Relaxed structures: Sc5Fe2Cu

In Sc5Fe2Cu, one Cu atom in 4 was replaced by Li, Ag or Au. All runs used one cell of 32 atoms, in which the atoms and the lattice relaxed.

Sc5Fe2Cu (Fmmm), relaxed in r2SCAN:
{"group": "Fmmm", "cell": {"a": 9.493, "b": 9.504, "c": 13.241}, "sites": [["Cu", "8f", 0.25, 0.25, 0.25], ["Fe", "8g", 0.1108, 0, 0.5], ["Fe", "8h", 0, 0.1106, 0], ["Sc", "8e", 0.25, 0.25, 0], ["Sc", "16m", 0, 0.1764, 0.359], ["Sc", "16n", 0.1766, 0, 0.141]]}

Sc5Fe2Cu (Fmmm), relaxed in PBEsol:
{"group": "Fmmm", "cell": {"a": 9.44, "b": 9.446, "c": 12.955}, "sites": [["Cu", "8f", 0.25, 0.25, 0.25], ["Fe", "8g", 0.1141, 0, 0.5], ["Fe", "8h", 0, 0.1138, 0], ["Sc", "8e", 0.25, 0.25, 0], ["Sc", "16m", 0, 0.176, 0.3598], ["Sc", "16n", 0.1761, 0, 0.1402]]}

Li substituting for Cu in Sc5Fe2Cu (Fmmm), 1 in 4, relaxed in r2SCAN:
{"group": "C222", "cell": {"a": 9.562, "b": 13.28, "c": 9.569}, "sites": [["Cu", "2a", 0, 0, 0], ["Cu", "2c", 0, 0.5, 0.5], ["Cu", "2d", 0, 0, 0.5], ["Fe", "4k", 0.25, 0.25, 0.6399], ["Fe", "4k", 0.25, 0.25, 0.8608], ["Fe", "8l", 0.1394, 0.2498, 0.25], ["Li", "2b", 0, 0.5, 0], ["Sc", "4g", 0, 0.2554, 0], ["Sc", "4h", 0, 0.2439, 0.5], ["Sc", "8l", 0.0735, 0.1098, 0.7519], ["Sc", "8l", 0.0751, 0.3875, 0.7375], ["Sc", "8l", 0.2369, 0.113, 0.0749], ["Sc", "8l", 0.2488, 0.3908, 0.426]]}

Li substituting for Cu in Sc5Fe2Cu (Fmmm), 1 in 4, relaxed in PBEsol:
{"group": "C222", "cell": {"a": 9.503, "b": 12.984, "c": 9.51}, "sites": [["Cu", "2a", 0, 0, 0], ["Cu", "2c", 0, 0.5, 0.5], ["Cu", "2d", 0, 0, 0.5], ["Fe", "4k", 0.25, 0.25, 0.6358], ["Fe", "4k", 0.25, 0.25, 0.864], ["Fe", "8l", 0.1357, 0.2498, 0.2502], ["Li", "2b", 0, 0.5, 0], ["Sc", "4g", 0, 0.2545, 0], ["Sc", "4h", 0, 0.2451, 0.5], ["Sc", "8l", 0.0739, 0.1105, 0.7515], ["Sc", "8l", 0.0759, 0.3872, 0.7387], ["Sc", "8l", 0.238, 0.1134, 0.0757], ["Sc", "8l", 0.2492, 0.39, 0.4257]]}

Li substituting for Cu in Sc5Fe2Cu (Fmmm), 1 in 4, relaxed in HSE06:
{"group": "C222", "cell": {"a": 9.945, "b": 12.914, "c": 9.481}, "sites": [["Cu", "2a", 0, 0, 0], ["Cu", "2c", 0, 0.5, 0.5], ["Cu", "2d", 0, 0, 0.5], ["Fe", "4k", 0.25, 0.25, 0.6532], ["Fe", "4k", 0.25, 0.25, 0.8709], ["Fe", "8l", 0.1455, 0.2769, 0.2456], ["Li", "2b", 0, 0.5, 0], ["Sc", "4g", 0, 0.2654, 0], ["Sc", "4h", 0, 0.2589, 0.5], ["Sc", "8l", 0.0747, 0.1162, 0.7504], ["Sc", "8l", 0.0907, 0.3942, 0.7399], ["Sc", "8l", 0.2337, 0.1124, 0.0739], ["Sc", "8l", 0.2453, 0.114, 0.4267]]}

Ag substituting for Cu in Sc5Fe2Cu (Fmmm), 1 in 4, relaxed in r2SCAN:
{"group": "C222", "cell": {"a": 9.533, "b": 13.282, "c": 9.543}, "sites": [["Ag", "2b", 0, 0.5, 0], ["Cu", "2a", 0, 0, 0], ["Cu", "2c", 0, 0.5, 0.5], ["Cu", "2d", 0, 0, 0.5], ["Fe", "4k", 0.25, 0.25, 0.6382], ["Fe", "4k", 0.25, 0.25, 0.8592], ["Fe", "8l", 0.1393, 0.2482, 0.2514], ["Sc", "4g", 0, 0.2539, 0], ["Sc", "4h", 0, 0.2467, 0.5], ["Sc", "8l", 0.0727, 0.1098, 0.7514], ["Sc", "8l", 0.0746, 0.3888, 0.7432], ["Sc", "8l", 0.2423, 0.1121, 0.0741], ["Sc", "8l", 0.2496, 0.391, 0.4265]]}

Ag substituting for Cu in Sc5Fe2Cu (Fmmm), 1 in 4, relaxed in PBEsol:
{"group": "C222", "cell": {"a": 9.479, "b": 12.988, "c": 9.485}, "sites": [["Ag", "2b", 0, 0.5, 0], ["Cu", "2a", 0, 0, 0], ["Cu", "2c", 0, 0.5, 0.5], ["Cu", "2d", 0, 0, 0.5], ["Fe", "4k", 0.25, 0.25, 0.635], ["Fe", "4k", 0.25, 0.25, 0.8626], ["Fe", "8l", 0.136, 0.2485, 0.2515], ["Sc", "4g", 0, 0.2534, 0], ["Sc", "4h", 0, 0.2471, 0.5], ["Sc", "8l", 0.0733, 0.1105, 0.7512], ["Sc", "8l", 0.0749, 0.3881, 0.7439], ["Sc", "8l", 0.2431, 0.1126, 0.0747], ["Sc", "8l", 0.2496, 0.3901, 0.4262]]}

Ag substituting for Cu in Sc5Fe2Cu (Fmmm), 1 in 4, relaxed in HSE06:
{"group": "C222", "cell": {"a": 9.938, "b": 12.952, "c": 9.447}, "sites": [["Ag", "2b", 0, 0.5, 0], ["Cu", "2a", 0, 0, 0], ["Cu", "2c", 0, 0.5, 0.5], ["Cu", "2d", 0, 0, 0.5], ["Fe", "4k", 0.25, 0.25, 0.6388], ["Fe", "4k", 0.25, 0.25, 0.8559], ["Fe", "8l", 0.1455, 0.2246, 0.2525], ["Sc", "4g", 0, 0.2403, 0], ["Sc", "4h", 0, 0.2341, 0.5], ["Sc", "8l", 0.0751, 0.3821, 0.7445], ["Sc", "8l", 0.0884, 0.1038, 0.7518], ["Sc", "8l", 0.2413, 0.3884, 0.4273], ["Sc", "8l", 0.2481, 0.3858, 0.0735]]}

Au substituting for Cu in Sc5Fe2Cu (Fmmm), 1 in 4, relaxed in r2SCAN:
{"group": "C222", "cell": {"a": 9.513, "b": 13.292, "c": 9.52}, "sites": [["Au", "2b", 0, 0.5, 0], ["Cu", "2a", 0, 0, 0], ["Cu", "2c", 0, 0.5, 0.5], ["Cu", "2d", 0, 0, 0.5], ["Fe", "4k", 0.25, 0.25, 0.6375], ["Fe", "4k", 0.25, 0.25, 0.8587], ["Fe", "8l", 0.1392, 0.2474, 0.2518], ["Sc", "4g", 0, 0.2522, 0], ["Sc", "4h", 0, 0.2487, 0.5], ["Sc", "8l", 0.0724, 0.1096, 0.7507], ["Sc", "8l", 0.0743, 0.3897, 0.7472], ["Sc", "8l", 0.2465, 0.111, 0.0737], ["Sc", "8l", 0.2498, 0.1089, 0.4269]]}

Au substituting for Cu in Sc5Fe2Cu (Fmmm), 1 in 4, relaxed in PBEsol:
{"group": "C222", "cell": {"a": 9.461, "b": 13.005, "c": 9.463}, "sites": [["Au", "2b", 0, 0.5, 0], ["Cu", "2a", 0, 0, 0], ["Cu", "2c", 0, 0.5, 0.5], ["Cu", "2d", 0, 0, 0.5], ["Fe", "4k", 0.25, 0.25, 0.6347], ["Fe", "4k", 0.25, 0.25, 0.8621], ["Fe", "8l", 0.1361, 0.2475, 0.2517], ["Sc", "4g", 0, 0.252, 0], ["Sc", "4h", 0, 0.2484, 0.5], ["Sc", "8l", 0.0733, 0.1102, 0.7507], ["Sc", "8l", 0.0744, 0.3887, 0.747], ["Sc", "8l", 0.2466, 0.1117, 0.0742], ["Sc", "8l", 0.2499, 0.3902, 0.4264]]}

Au substituting for Cu in Sc5Fe2Cu (Fmmm), 1 in 4, relaxed in HISS:
{"group": "C222", "cell": {"a": 9.984, "b": 12.971, "c": 9.381}, "sites": [["Au", "2b", 0, 0.5, 0], ["Cu", "2a", 0, 0, 0], ["Cu", "2c", 0, 0.5, 0.5], ["Cu", "2d", 0, 0, 0.5], ["Fe", "4k", 0.25, 0.25, 0.6332], ["Fe", "4k", 0.25, 0.25, 0.8474], ["Fe", "8l", 0.1463, 0.2225, 0.2528], ["Sc", "4g", 0, 0.239, 0], ["Sc", "4h", 0, 0.2344, 0.5], ["Sc", "8l", 0.0775, 0.3837, 0.7488], ["Sc", "8l", 0.0894, 0.1035, 0.7518], ["Sc", "8l", 0.2397, 0.388, 0.4279], ["Sc", "8l", 0.2442, 0.3855, 0.0722]]}

Au substituting for Cu in Sc5Fe2Cu (Fmmm), 1 in 4, relaxed in HSE06:
{"group": "C222", "cell": {"a": 9.927, "b": 12.926, "c": 9.427}, "sites": [["Au", "2b", 0, 0.5, 0], ["Cu", "2a", 0, 0, 0], ["Cu", "2c", 0, 0.5, 0.5], ["Cu", "2d", 0, 0, 0.5], ["Fe", "4k", 0.25, 0.25, 0.6376], ["Fe", "4k", 0.25, 0.25, 0.8551], ["Fe", "8l", 0.1456, 0.2243, 0.2522], ["Sc", "4g", 0, 0.2389, 0], ["Sc", "4h", 0, 0.2359, 0.5], ["Sc", "8l", 0.0747, 0.3831, 0.7487], ["Sc", "8l", 0.088, 0.1037, 0.7509], ["Sc", "8l", 0.2419, 0.3884, 0.428], ["Sc", "8l", 0.2445, 0.3865, 0.0723]]}
